Relaxed structures from a DFT study of an O vacancy near the interface of SiO2 on Si0.5Ge0.5(001) strained to Si

They can include metastable forms and reference structures, such as a clean host or a free molecule. Learned potentials proposed many of the starting structures, and made any amorphous part.

A periodic cell (Ge44H6O68Si89, charge +1, net moment 1 μB), relaxed in r2SCAN:
207
Lattice="10.8886 0 0 0 10.8886 0 0.5626 0.159 30.5215" pbc="T T T"
O 2.859 8.159 0.125
O 8.368 2.674 0.243
Si 4.413 4.139 0.623
Si 1.69 7.081 0.572
Si 3.935 9.319 0.606
Si 1.335 1.216 0.661
Si 7.515 7.353 0.741
Si 9.162 9.112 0.725
Si 7.282 1.541 0.751
Si 9.456 3.773 0.821
Si 2.803 5.389 1.86
Ge 5.626 8.226 1.926
Si 8.326 5.5 1.986
Ge 0.148 8.237 1.964
Si 2.82 10.882 1.997
Ge 5.729 2.801 2.057
Si 8.288 10.823 2.111
Ge 0.101 2.593 2.151
Ge 4.204 6.77 3.292
Ge 4.221 1.396 3.356
Si 1.525 4.068 3.367
Ge 9.717 6.801 3.423
Si 1.496 9.564 3.422
Si 7.029 4.172 3.464
Si 6.879 9.556 3.468
Ge 9.614 1.271 3.56
Si 2.881 8.186 4.749
Si 2.885 2.775 4.791
Ge 0.178 5.397 4.843
Ge 5.562 5.452 4.831
Si 8.308 8.203 4.798
Si 8.322 2.78 4.868
Ge 0.149 10.819 4.934
Ge 5.538 10.907 4.87
Ge 1.546 1.398 6.226
Si 4.194 4.105 6.229
Ge 1.566 6.826 6.21
Ge 6.972 6.841 6.225
Si 4.158 9.529 6.219
Ge 6.959 1.409 6.25
Si 9.667 4.088 6.26
Si 9.61 9.504 6.273
Si 8.304 5.433 7.636
Ge 5.577 8.235 7.649
Si 2.844 10.876 7.643
Ge 0.161 2.765 7.681
Ge 5.582 2.797 7.668
Si 2.874 5.445 7.656
Ge 0.151 8.188 7.652
Si 8.292 10.89 7.66
Ge 4.176 1.391 9.027
Ge 9.645 6.799 9.045
Ge 9.632 1.38 9.079
Si 1.547 4.111 9.064
Si 6.979 4.125 9.069
Ge 4.202 6.839 9.073
Si 1.507 9.557 9.056
Si 6.946 9.577 9.062
Si 8.297 8.205 10.421
Si 2.886 2.782 10.474
Si 8.302 2.79 10.496
Ge 11.036 5.422 10.474
Ge 5.604 5.454 10.499
Si 2.851 8.243 10.476
Ge 5.551 10.927 10.466
Ge 11.027 10.882 10.503
Si 9.596 9.52 11.838
Ge 1.557 1.405 11.883
Ge 6.905 1.443 11.891
Si 4.215 4.115 11.894
Si 9.659 4.114 11.9
Ge 1.538 6.818 11.87
Ge 6.999 6.859 11.896
Si 4.162 9.617 11.873
Ge 10.961 8.16 13.242
Ge 5.57 8.291 13.234
Si 8.216 10.849 13.195
Ge 11.073 2.794 13.301
Si 2.909 5.461 13.297
Si 8.343 5.464 13.318
Ge 5.555 2.833 13.402
Si 2.865 10.937 13.357
Ge 9.598 1.309 14.507
Si 1.462 9.49 14.586
Si 1.584 4.149 14.712
Ge 4.251 6.908 14.673
Si 6.902 9.592 14.691
Si 7.009 4.198 14.761
Ge 9.642 6.83 14.794
Ge 4.16 1.451 14.863
Si 10.932 10.788 15.864
Si 8.377 2.718 15.978
Si 2.79 8.227 16.036
Si 8.256 8.29 16.096
Ge 11.13 5.471 16.173
Ge 5.811 5.756 16.15
Ge 5.613 10.938 16.21
Si 3.015 3.055 16.276
O 1.075 0.96 16.568
Si 10.071 3.667 17.275
Si 7.32 1.227 17.429
Si 4.227 4.668 17.413
Si 4.001 9.643 17.416
Si 9.437 9.816 17.364
Si 1.821 6.671 17.519
Si 0.788 2.048 17.74
O 2.284 2.698 17.756
Ge 6.98 7.201 17.796
O 8.411 0.098 17.915
O 3.065 5.7 17.972
H 3.094 10.593 18.122
H 9.634 4.045 18.63
O 6.825 2.078 18.725
O 5.04 4.052 18.678
O 10.023 9.016 18.662
O 1.155 7.307 18.873
Si 5.361 8.538 18.926
O 11.176 1.228 19.035
Si 6.349 3.462 19.417
O 7.578 4.53 19.471
O 9.64 6.517 19.571
Si 10.659 7.816 19.578
Si 8.061 6.082 19.699
O 5.997 9.797 19.784
O 4.754 7.495 20.049
Si 10.914 1.121 20.627
O 5.869 3.118 20.9
O 9.327 1.061 21.007
O 0.667 10.59 21.102
O 4.691 0.768 21.262
O 0.69 2.435 21.264
O 7.751 6.389 21.271
Si 5.644 10.359 21.271
O 3.275 2.916 21.496
Si 10.861 9.171 21.548
Si 4.743 2.316 21.73
Si 4.54 7.622 21.659
O 9.298 9.495 21.922
O 1.575 4.838 22.001
O 3.035 7.131 21.996
O 7.029 10.814 21.95
Si 1.809 3.216 22.119
O 4.853 9.171 22.055
Si 8.62 10.961 22.099
O 5.531 6.679 22.509
Si 7.03 6.123 22.702
Si 2.382 5.936 22.879
O 0.716 8.741 22.913
O 7.017 4.552 23.114
O 5.242 2.488 23.261
O 8.897 0.668 23.573
O 1.636 2.663 23.624
O 3.571 5.114 23.609
O 7.732 6.963 23.895
O 1.451 6.558 24.046
Si 6.286 3.443 24.056
Si 0.698 7.965 24.327
H 2.095 3.096 24.351
O 7.361 2.483 24.777
O 10.085 7.671 24.79
Si 8.194 1.108 24.955
O 5.445 4.252 25.185
Si 4.029 5.024 25.15
Si 8.625 7.191 25.224
O 7.224 10.78 25.448
O 1.428 8.807 25.489
O 2.843 4.15 25.84
O 4.169 6.503 25.77
O 9.39 1.403 26.003
O 8.735 5.777 26.023
O 8.008 8.344 26.194
O 5.472 8.81 26.209
Si 6.92 9.525 26.431
H 2.893 10.646 26.382
O 0.795 2.694 26.663
Si 2.15 9.45 26.789
Si 4.559 7.631 26.862
Si 10.194 2.219 27.131
Si 2.079 3.552 27.127
O 3.195 8.336 27.393
O 9.371 3.579 27.494
Si 8.98 5.159 27.496
O 3.133 2.598 27.897
O 5.283 4.168 27.926
O 1.047 9.888 27.91
O 6.943 10.145 27.94
O 5.392 6.847 28.03
O 1.666 4.788 28.077
O 5.431 1.46 28.234
O 10.195 6.008 28.196
O 7.609 5.348 28.333
O 10.396 1.176 28.366
Si 4.603 2.817 28.526
Si 6.024 5.462 28.59
Si 6.182 0.227 28.983
Si 0.606 5.525 29.041
Si 11.08 10.73 28.996
O 9.97 9.75 29.68
O 1.405 6.728 29.779
H 7.776 7.274 29.834
O 5.095 10.227 29.803
O 7.257 0.902 29.983
O 4.49 3.103 30.122
O 10.949 4.455 30.117
O 5.764 5.395 30.202
O 1.111 0.277 30.258
H 2.465 2.358 30.265

A periodic cell (Ge44H6O68Si89), relaxed in r2SCAN:
207
Lattice="10.8886 0 0 0 10.8886 0 0.5626 0.159 30.5215" pbc="T T T"
O 2.853 8.157 0.116
O 8.358 2.676 0.234
Si 4.404 4.14 0.633
Si 1.683 7.082 0.578
Si 3.925 9.318 0.612
Si 1.33 1.225 0.671
Si 7.511 7.36 0.746
Si 9.158 9.116 0.734
Si 7.272 1.546 0.757
Si 9.442 3.775 0.826
Si 2.79 5.388 1.856
Ge 5.617 8.23 1.925
Si 8.317 5.503 1.983
Ge 0.144 8.238 1.966
Si 2.81 10.881 1.996
Ge 5.725 2.806 2.059
Si 8.275 10.826 2.107
Ge 0.084 2.596 2.153
Ge 4.194 6.77 3.294
Ge 4.211 1.398 3.358
Si 1.514 4.07 3.371
Ge 9.707 6.803 3.425
Si 1.487 9.567 3.431
Si 7.022 4.178 3.472
Si 6.869 9.559 3.472
Ge 9.599 1.269 3.566
Si 2.872 8.188 4.74
Si 2.877 2.778 4.783
Ge 0.166 5.399 4.84
Ge 5.548 5.451 4.827
Si 8.298 8.207 4.79
Si 8.313 2.782 4.861
Ge 0.137 10.823 4.931
Ge 5.528 10.909 4.867
Ge 1.537 1.404 6.226
Ge 6.95 1.415 6.25
Si 4.182 4.105 6.233
Ge 1.558 6.831 6.209
Ge 6.962 6.846 6.222
Si 4.147 9.529 6.219
Si 9.655 4.088 6.262
Si 9.6 9.504 6.273
Si 2.861 5.447 7.644
Si 8.29 5.434 7.623
Ge 5.569 8.238 7.638
Ge 11.028 8.191 7.642
Si 2.83 10.878 7.628
Si 8.281 10.892 7.647
Ge 0.153 2.769 7.671
Ge 5.572 2.799 7.659
Ge 4.165 1.39 9.02
Ge 9.634 6.799 9.037
Ge 9.621 1.381 9.071
Si 1.536 4.114 9.061
Si 6.97 4.127 9.065
Ge 4.192 6.84 9.065
Si 1.496 9.56 9.051
Si 6.937 9.58 9.058
Si 8.288 8.207 10.405
Si 2.877 2.783 10.456
Si 8.294 2.792 10.479
Ge 11.022 5.422 10.46
Ge 5.591 5.454 10.483
Si 2.842 8.246 10.458
Ge 5.539 10.927 10.451
Ge 11.015 10.883 10.488
Si 9.586 9.521 11.827
Ge 1.547 1.408 11.872
Ge 6.897 1.443 11.878
Si 4.204 4.115 11.883
Si 9.649 4.114 11.892
Ge 1.527 6.821 11.856
Ge 6.989 6.861 11.882
Si 4.152 9.617 11.864
Ge 10.952 8.163 13.224
Ge 5.561 8.293 13.214
Si 8.206 10.851 13.178
Ge 11.064 2.797 13.283
Si 2.896 5.463 13.276
Si 8.329 5.465 13.299
Si 2.853 10.937 13.337
Ge 5.545 2.834 13.383
Ge 9.591 1.308 14.493
Si 1.45 9.491 14.574
Si 1.574 4.152 14.697
Si 6.998 4.197 14.745
Ge 4.242 6.909 14.655
Si 6.891 9.593 14.677
Ge 4.15 1.452 14.847
Ge 9.632 6.831 14.776
Si 10.921 10.787 15.849
Si 8.366 2.718 15.958
Si 2.78 8.226 16.018
Ge 5.798 5.753 16.131
Si 8.246 8.29 16.078
Ge 11.119 5.473 16.153
Ge 5.602 10.94 16.192
Si 3.004 3.055 16.256
O 1.065 0.949 16.57
Si 10.06 3.668 17.254
Si 9.424 9.816 17.344
Si 7.309 1.227 17.409
Si 4.214 4.668 17.394
Si 3.991 9.642 17.4
Si 1.81 6.67 17.499
Si 0.778 2.053 17.725
O 2.274 2.702 17.741
Ge 6.966 7.201 17.778
O 8.4 0.098 17.905
O 3.053 5.699 17.962
H 3.086 10.588 18.115
H 9.621 4.046 18.61
O 6.816 2.078 18.711
O 5.025 4.052 18.666
O 10.008 9.02 18.652
O 1.143 7.306 18.858
Si 5.348 8.536 18.907
O 11.171 1.246 19.035
Si 6.335 3.462 19.398
O 7.563 4.531 19.466
O 9.627 6.519 19.563
Si 10.647 7.816 19.557
Si 8.045 6.085 19.682
O 5.987 9.791 19.776
O 4.742 7.496 20.039
Si 10.904 1.124 20.62
O 5.856 3.115 20.885
O 9.315 1.062 21.002
O 0.654 10.591 21.092
O 4.68 0.764 21.255
O 0.676 2.43 21.28
O 7.743 6.389 21.262
Si 5.634 10.355 21.259
O 3.263 2.911 21.49
Si 10.85 9.169 21.53
Si 4.531 7.621 21.647
Si 4.734 2.314 21.717
O 9.287 9.494 21.911
O 7.018 10.811 21.942
O 1.565 4.835 22.003
O 3.026 7.129 21.99
O 4.844 9.168 22.048
Si 1.801 3.213 22.122
Si 8.609 10.959 22.09
O 5.52 6.677 22.498
Si 7.021 6.123 22.691
Si 2.373 5.937 22.875
O 0.704 8.743 22.9
O 7.007 4.552 23.105
O 5.233 2.489 23.248
O 8.885 0.663 23.566
O 1.64 2.663 23.63
O 3.559 5.116 23.609
O 7.72 6.961 23.889
Si 6.275 3.442 24.045
O 1.439 6.563 24.039
Si 0.685 7.971 24.316
H 2.087 3.109 24.357
O 7.351 2.481 24.765
O 10.071 7.677 24.776
Si 8.186 1.108 24.949
O 5.434 4.249 25.176
Si 4.02 5.025 25.15
Si 8.613 7.194 25.218
O 7.217 10.782 25.446
O 1.414 8.813 25.478
O 2.833 4.157 25.841
O 4.166 6.506 25.762
O 9.386 1.412 25.988
O 8.73 5.782 26.017
O 7.997 8.347 26.187
O 5.463 8.814 26.209
Si 6.91 9.53 26.434
H 2.883 10.644 26.372
O 0.786 2.7 26.661
Si 2.135 9.453 26.783
Si 4.549 7.632 26.861
Si 10.185 2.223 27.127
Si 2.07 3.558 27.133
O 3.18 8.335 27.381
O 9.357 3.582 27.481
Si 8.972 5.163 27.494
O 3.126 2.602 27.896
O 5.274 4.169 27.92
O 1.032 9.893 27.898
O 6.934 10.15 27.938
O 5.379 6.847 28.026
O 1.655 4.794 28.078
O 5.418 1.457 28.226
O 10.189 6.009 28.189
O 7.597 5.354 28.321
O 10.381 1.175 28.354
Si 4.597 2.817 28.529
Si 6.012 5.462 28.593
Si 6.17 0.23 28.988
Si 0.595 5.529 29.049
Si 11.073 10.735 28.997
O 9.97 9.756 29.683
O 1.393 6.733 29.78
H 7.772 7.284 29.837
O 5.085 10.225 29.8
O 7.244 0.912 29.979
O 4.493 3.103 30.12
O 10.932 4.453 30.112
O 1.118 0.297 30.236
O 5.755 5.395 30.2
H 2.466 2.375 30.287

A periodic cell (Ge44H6O68Si89, charge +2), relaxed in HSE06:
207
Lattice="10.8886 0 0 0 10.8886 0 0.5626 0.159 30.5215" pbc="T T T"
O 2.877 8.159 0.146
O 8.385 2.668 0.268
Si 4.424 4.152 0.629
Si 1.713 7.079 0.593
Si 3.947 9.318 0.632
Si 1.324 1.249 0.73
Si 7.296 1.538 0.771
Si 9.446 3.788 0.85
Si 7.508 7.347 0.775
Si 9.145 9.101 0.755
Si 2.826 5.402 1.873
Si 8.31 5.494 2.009
Ge 0.145 8.221 1.962
Ge 5.628 8.232 1.952
Si 2.808 10.866 2.008
Ge 5.723 2.787 2.051
Si 8.288 10.818 2.124
Ge 0.119 2.655 2.187
Ge 4.212 6.772 3.315
Ge 4.211 1.386 3.357
Si 1.546 4.102 3.401
Ge 9.712 6.792 3.43
Si 1.489 9.544 3.431
Si 7.017 4.156 3.475
Si 6.881 9.559 3.487
Ge 9.626 1.272 3.557
Si 2.874 8.176 4.747
Si 2.887 2.768 4.785
Ge 5.553 5.432 4.831
Si 8.302 8.194 4.787
Si 8.319 2.765 4.854
Ge 0.17 5.404 4.857
Ge 0.143 10.806 4.923
Ge 5.524 10.901 4.87
Ge 1.545 1.383 6.214
Ge 6.955 1.397 6.245
Si 4.185 4.087 6.232
Ge 1.563 6.826 6.222
Ge 6.971 6.824 6.215
Si 4.146 9.515 6.218
Si 9.656 4.07 6.255
Si 9.599 9.488 6.261
Si 2.86 5.419 7.637
Si 8.287 5.407 7.615
Ge 5.569 8.211 7.62
Ge 11.022 8.185 7.637
Si 2.827 10.857 7.625
Si 8.278 10.86 7.634
Ge 0.152 2.739 7.653
Ge 5.571 2.778 7.651
Ge 9.619 1.349 9.047
Ge 4.169 1.36 9.012
Si 1.54 4.074 9.043
Ge 4.189 6.815 9.045
Ge 9.64 6.768 9.017
Si 6.939 9.542 9.04
Si 1.486 9.552 9.047
Si 6.959 4.102 9.056
Si 8.281 2.748 10.442
Ge 11.023 5.378 10.43
Si 2.825 8.213 10.421
Si 8.288 8.165 10.38
Ge 5.541 10.885 10.432
Si 2.873 2.749 10.451
Ge 5.569 5.423 10.474
Ge 11.003 10.873 10.494
Si 9.638 4.061 11.837
Ge 1.526 6.775 11.818
Si 9.574 9.481 11.802
Si 4.129 9.574 11.813
Ge 1.553 1.388 11.891
Ge 6.901 1.399 11.853
Si 4.19 4.069 11.883
Ge 6.989 6.816 11.854
Ge 5.536 8.246 13.149
Si 8.308 5.365 13.244
Ge 10.947 8.106 13.179
Si 8.204 10.805 13.155
Ge 11.017 2.785 13.297
Si 2.872 5.43 13.276
Si 2.849 10.868 13.318
Ge 5.549 2.783 13.357
Ge 9.602 1.231 14.493
Si 1.456 9.401 14.54
Ge 4.289 6.83 14.615
Si 6.821 9.572 14.602
Si 1.538 4.139 14.713
Si 7.03 4.097 14.732
Ge 9.568 6.778 14.68
Ge 4.139 1.401 14.794
Si 10.931 10.678 15.814
Si 8.13 8.207 15.948
Si 8.36 2.593 15.979
Si 2.836 8.151 15.955
Ge 5.849 5.675 16.091
Si 2.981 2.995 16.203
Ge 5.59 10.901 16.185
Ge 10.946 5.545 16.352
O 1.068 0.755 16.649
Si 9.394 9.634 17.191
Si 10.059 3.512 17.28
Si 4.305 4.507 17.311
Si 3.978 9.586 17.364
Si 7.356 1.067 17.457
Si 2.029 6.558 17.462
Si 0.825 1.928 17.722
O 2.294 2.61 17.688
Ge 6.944 7.143 17.763
O 8.454 10.799 17.903
O 3.201 5.563 17.952
H 3.056 10.494 18.098
O 10.023 8.587 18.333
Si 10.534 7.049 18.419
O 5.067 3.756 18.529
H 9.627 3.772 18.668
O 6.907 1.873 18.809
O 1.226 7.079 18.818
Si 5.344 8.529 18.88
O 0.443 1.171 19.122
Si 6.347 3.283 19.372
O 7.527 4.395 19.386
O 9.626 6.176 19.426
Si 8.011 5.927 19.627
O 5.931 9.839 19.704
O 4.751 7.535 20.049
Si 10.985 1.431 20.652
O 5.838 3.091 20.876
O 9.416 1.213 21.006
O 0.644 2.847 21.106
O 7.798 6.262 21.21
Si 5.692 10.389 21.206
O 4.721 0.775 21.337
O 0.904 0.24 21.535
O 3.251 2.926 21.533
Si 4.625 7.679 21.659
Si 4.729 2.338 21.764
O 7.155 10.803 21.756
O 1.701 5.065 21.89
Si 8.629 0.325 22.11
Si 1.812 3.451 22.055
O 3.095 7.358 22.072
O 5.033 9.193 22.071
O 9.579 9.833 22.245
O 5.58 6.651 22.436
Si 11.123 10.036 22.429
Si 7.071 6.083 22.659
Si 2.414 6.13 22.865
O 7.024 4.536 23.141
O 5.222 2.549 23.287
O 8.748 1.003 23.545
O 1.458 2.894 23.524
O 1.028 9.235 23.481
O 3.526 5.287 23.656
O 7.771 6.955 23.828
O 1.368 6.719 23.943
Si 6.225 3.515 24.123
H 1.905 3.232 24.307
Si 0.712 8.015 24.598
O 10.029 7.838 24.664
Si 8.11 1.227 25.03
O 7.225 2.569 24.96
O 5.376 4.385 25.182
Si 3.952 5.128 25.202
Si 8.618 7.24 25.179
O 7.226 10.809 25.413
O 2.768 4.203 25.812
O 4.053 6.582 25.875
O 9.376 1.447 25.994
O 8.83 5.857 25.992
O 1.325 8.499 25.968
O 7.99 8.387 26.13
O 5.475 8.823 26.208
H 2.777 10.538 26.3
Si 6.908 9.563 26.423
O 0.818 2.657 26.652
Si 4.594 7.669 26.952
Si 2.169 9.416 27.026
Si 10.206 2.238 27.138
Si 2.08 3.549 27.127
O 9.421 3.627 27.439
Si 9.042 5.209 27.473
O 3.322 8.428 27.607
O 3.189 2.618 27.826
O 5.354 4.162 27.921
O 6.942 10.186 27.916
O 5.472 6.841 28.03
O 1.656 4.745 28.105
O 1.153 9.986 28.133
O 10.255 6.042 28.169
O 5.434 1.465 28.269
O 7.664 5.375 28.285
O 10.369 1.181 28.354
Si 4.627 2.837 28.529
Si 6.087 5.451 28.6
Si 6.196 0.237 29.012
Si 0.624 5.529 29.066
Si 11.026 10.785 29.113
O 9.922 9.752 29.697
O 1.457 6.71 29.781
O 5.133 10.217 29.826
H 7.776 7.268 29.867
O 7.286 0.91 29.982
O 4.445 3.161 30.102
O 10.905 4.491 30.126
H 2.492 2.268 30.238
O 5.826 5.373 30.2
O 0.911 0.381 30.432

A periodic cell (Ge44H6O68Si89, charge +1, net moment 1 μB), relaxed in HSE06:
207
Lattice="10.8886 0 0 0 10.8886 0 0.5626 0.159 30.5215" pbc="T T T"
O 2.874 8.154 0.159
O 8.38 2.669 0.276
Si 4.414 4.146 0.633
Si 1.706 7.075 0.594
Si 3.943 9.317 0.637
Si 1.321 1.236 0.725
Si 7.291 1.536 0.772
Si 7.508 7.348 0.778
Si 9.146 9.103 0.755
Si 9.448 3.785 0.851
Si 2.818 5.399 1.877
Si 8.31 5.493 2.009
Ge 0.142 8.221 1.965
Ge 5.626 8.229 1.955
Si 2.806 10.864 2.014
Ge 5.72 2.787 2.054
Si 8.284 10.818 2.126
Ge 0.116 2.643 2.186
Ge 4.207 6.77 3.317
Ge 4.209 1.386 3.363
Si 1.54 4.096 3.403
Ge 9.71 6.792 3.433
Si 1.487 9.544 3.437
Si 7.016 4.156 3.477
Si 6.878 9.558 3.49
Ge 9.622 1.27 3.562
Si 2.884 2.769 4.79
Ge 5.552 5.432 4.834
Si 2.873 8.176 4.75
Si 8.301 8.195 4.792
Si 8.317 2.767 4.858
Ge 0.167 5.403 4.859
Ge 0.141 10.807 4.929
Ge 5.523 10.9 4.875
Ge 1.542 1.385 6.221
Si 4.184 4.089 6.236
Ge 1.561 6.826 6.225
Ge 6.969 6.826 6.219
Si 4.144 9.516 6.224
Ge 6.954 1.399 6.25
Si 9.653 4.072 6.26
Si 9.597 9.49 6.267
Si 2.859 5.422 7.642
Si 8.285 5.41 7.621
Ge 5.568 8.215 7.626
Ge 11.022 8.187 7.642
Si 2.827 10.86 7.63
Si 8.278 10.864 7.639
Ge 0.151 2.744 7.66
Ge 5.57 2.781 7.656
Ge 4.167 1.365 9.018
Si 1.539 4.08 9.05
Ge 9.639 6.772 9.022
Si 6.939 9.547 9.046
Ge 9.617 1.355 9.055
Si 6.957 4.107 9.062
Ge 4.187 6.818 9.051
Si 1.484 9.556 9.053
Ge 11.023 5.386 10.438
Si 2.825 8.218 10.428
Si 8.289 8.17 10.385
Ge 5.542 10.892 10.436
Si 2.872 2.755 10.456
Si 8.281 2.756 10.451
Ge 5.568 5.428 10.481
Ge 11.005 10.88 10.5
Si 9.639 4.071 11.847
Ge 1.525 6.785 11.829
Si 9.574 9.489 11.807
Si 4.13 9.581 11.819
Ge 1.549 1.4 11.9
Ge 6.897 1.409 11.86
Si 4.185 4.077 11.891
Ge 6.989 6.823 11.859
Ge 10.947 8.12 13.188
Ge 5.538 8.254 13.154
Si 8.203 10.813 13.157
Ge 11.023 2.8 13.307
Si 2.87 5.438 13.285
Si 8.31 5.378 13.251
Si 2.852 10.879 13.319
Ge 5.544 2.792 13.366
Ge 9.6 1.244 14.49
Si 1.461 9.417 14.547
Ge 4.294 6.836 14.621
Si 6.823 9.581 14.608
Si 7.028 4.109 14.736
Si 1.531 4.164 14.738
Ge 9.571 6.792 14.69
Ge 4.136 1.408 14.805
Si 10.939 10.705 15.817
Si 8.361 2.606 15.976
Si 2.849 8.169 15.957
Si 8.134 8.219 15.953
Ge 5.854 5.686 16.102
Si 2.973 2.998 16.212
Ge 5.591 10.908 16.187
Ge 10.955 5.546 16.331
O 1.067 0.8 16.633
Si 9.401 9.653 17.186
Si 10.058 3.529 17.274
Si 4.305 4.509 17.311
Si 3.988 9.596 17.382
Si 7.355 1.081 17.455
Si 2.031 6.576 17.455
Si 0.813 1.945 17.745
O 2.287 2.629 17.695
Ge 6.953 7.16 17.771
O 3.194 5.568 17.931
O 8.45 10.808 17.887
H 3.052 10.511 18.086
O 10.036 8.597 18.314
O 5.066 3.768 18.529
Si 10.561 7.082 18.47
H 9.604 3.81 18.646
O 6.899 1.889 18.793
O 1.252 7.094 18.823
Si 5.364 8.55 18.901
O 0.383 1.197 19.105
Si 6.345 3.292 19.38
O 7.521 4.409 19.371
O 9.635 6.176 19.41
Si 8.016 5.931 19.638
O 5.963 9.853 19.707
O 4.788 7.534 20.049
Si 10.996 1.368 20.69
O 5.837 3.098 20.876
O 9.411 1.25 21.032
O 0.68 2.809 21.09
O 7.82 6.251 21.217
Si 5.735 10.407 21.223
O 4.727 0.771 21.313
O 0.868 0.154 21.456
O 3.267 2.94 21.539
Si 4.649 7.683 21.666
Si 4.73 2.327 21.762
O 7.167 10.858 21.774
O 1.71 5.067 21.871
Si 1.812 3.448 22.045
Si 11.175 9.604 21.968
Si 8.706 0.244 22.103
O 3.123 7.35 22.052
O 5.073 9.193 22.067
O 9.543 9.741 22.056
O 5.602 6.647 22.436
Si 7.088 6.074 22.672
Si 2.398 6.148 22.852
O 7.034 4.523 23.135
O 5.234 2.527 23.281
O 0.879 9.313 23.447
O 1.461 2.941 23.531
O 8.79 0.892 23.567
O 3.511 5.303 23.657
O 7.781 6.935 23.848
O 1.361 6.77 23.906
Si 6.244 3.487 24.11
H 1.931 3.282 24.297
Si 0.699 8.11 24.515
O 10.043 7.791 24.742
O 7.253 2.537 24.927
Si 8.134 1.183 25.006
O 5.38 4.355 25.166
Si 3.962 5.117 25.186
Si 8.627 7.222 25.201
O 7.216 10.797 25.442
O 2.783 4.196 25.82
O 4.083 6.556 25.887
O 1.361 8.542 25.901
O 9.36 1.433 26.024
O 8.788 5.827 26.019
O 7.97 8.356 26.159
O 5.463 8.822 26.227
Si 6.905 9.548 26.432
H 2.823 10.565 26.357
O 0.809 2.662 26.663
Si 4.585 7.66 26.957
Si 2.171 9.415 26.993
Si 10.201 2.227 27.142
Si 2.077 3.548 27.122
O 9.417 3.613 27.475
Si 9.026 5.191 27.49
O 3.303 8.405 27.605
O 3.177 2.617 27.843
O 5.345 4.161 27.935
O 6.935 10.166 27.936
O 1.656 4.746 28.106
O 5.465 6.844 28.053
O 1.146 9.958 28.121
O 10.237 6.03 28.193
O 5.429 1.464 28.28
O 7.658 5.358 28.328
O 10.384 1.18 28.371
Si 4.618 2.834 28.533
Si 6.078 5.451 28.611
Si 6.192 0.231 29.012
Si 0.62 5.523 29.064
Si 11.038 10.769 29.099
O 9.924 9.749 29.703
O 1.449 6.705 29.79
O 5.125 10.223 29.842
H 7.771 7.268 29.872
O 7.279 0.904 29.991
O 4.44 3.152 30.112
O 10.922 4.485 30.141
H 2.485 2.266 30.242
O 5.809 5.375 30.215
O 0.928 0.351 30.429
